Relaxed structures from a DFT study of the aqueous half-reaction [SnCl4(H2O)2] + 2 e⁻ ⇌ [SnCl4]²⁻ + 2 H2O

They can include metastable forms and fragments. Learned potentials proposed many of the starting structures.

A dissolved species (4 Cl, 4 H, 2 O and 1 Sn atoms, singlet), relaxed in B3LYP-D4 in a continuum of water:
11
pbc="F F F"
Sn 0.483 0.414 0.545
Cl -0.288 1.658 2.458
Cl 2.856 0.593 0.889
Cl 0.307 2.255 -0.998
Cl 0.257 -1.751 1.594
O -1.644 -0.003 -0.135
O 0.934 -0.769 -1.344
H -2.222 0.77 -0.273
H 0.179 -0.874 -1.952
H -2.149 -0.627 0.419
H 1.287 -1.667 -1.203

A dissolved species with 12 outer waters (4 Cl, 28 H, 14 O and 1 Sn atoms, singlet), relaxed in B3LYP-D4 in a continuum of water:
47
pbc="F F F"
Sn -1.282 -3.327 0.098
Cl 0.944 -3.979 0.856
Cl -2.048 -5.631 -0.025
Cl -2.065 -2.904 2.388
Cl -3.352 -2.473 -0.865
O -0.497 -1.325 -0.019
O -0.472 -3.46 -1.911
H 0.283 -1.061 0.555
H 0.456 -3.053 -1.969
H -0.997 -2.981 -2.635
H -1.114 -0.548 -0.169
O 1.537 0.362 -2.284
H 2.18 0.753 -2.894
H 1.607 0.893 -1.444
O -1.03 0.439 -3.143
H -1.142 1.125 -3.819
H -0.068 0.454 -2.893
O -1.634 -2.143 -3.854
H -2.599 -2.226 -3.822
H -1.452 -1.193 -3.642
O -0.773 2.139 1.292
H -1.335 1.753 0.584
H -0.752 1.454 1.999
O 2.753 4.18 0.559
H 2.874 4.729 -0.23
H 1.882 4.461 0.937
O 1.669 1.699 0.06
H 0.784 1.903 0.453
H 2.183 2.537 0.164
O -0.503 0.038 3.142
H 0.33 -0.232 2.69
H -1.115 -0.697 2.956
O 0.285 4.657 1.68
H -0.176 3.798 1.532
H -0.268 5.321 1.243
O 1.565 -0.579 1.449
H 1.854 0.249 0.987
H 2.321 -1.185 1.469
O -2.057 0.706 -0.661
H -1.791 0.711 -1.618
H -2.992 0.453 -0.642
O 1.898 -2.358 -2.105
H 2.401 -2.549 -1.299
H 1.794 -1.373 -2.12
O -0.182 0.457 5.866
H -0.276 0.272 4.902
H 0.372 -0.264 6.2

A dissolved species with 12 outer waters (4 Cl, 24 H, 12 O and 1 Sn atoms, charge -2, singlet), relaxed in B3LYP-D4 in a continuum of water:
41
pbc="F F F"
Sn -0.873 -1.08 -2.301
Cl 0.997 -2.139 -0.278
Cl -2.871 -2.051 -1.02
Cl -2.627 -0.153 -4.274
Cl -0.948 1.191 -0.975
O 2.198 0.56 1.06
H 1.821 -0.19 0.555
H 3.061 0.216 1.393
O -2.054 0.982 2.123
H -1.81 1.098 1.186
H -2.348 0.04 2.175
O 2.147 -3.629 3.809
H 2.508 -3.135 4.561
H 1.353 -3.111 3.521
O -2.32 4.462 -3.734
H -2.543 4.462 -4.677
H -2.846 3.718 -3.347
O 0.469 0.466 3.223
H -0.405 0.751 2.866
H 1.098 0.58 2.469
O -2.645 -1.725 2.207
H -1.728 -1.995 2.45
H -2.699 -1.893 1.246
O 0.046 1.359 -5.337
H 0.13 2.049 -4.639
H -0.778 0.891 -5.1
O 3.578 -3.085 1.498
H 2.848 -2.872 0.883
H 3.12 -3.324 2.34
O 0.049 -2.196 2.769
H 0.315 -2.236 1.824
H 0.224 -1.249 3.018
O 4.531 -0.578 2.037
H 5.313 -0.416 1.488
H 4.265 -1.513 1.837
O 0.149 3.268 -3.299
H -0.697 3.747 -3.472
H -0.061 2.688 -2.545
O -3.588 2.324 -2.541
H -3.437 1.579 -3.164
H -2.941 2.136 -1.835
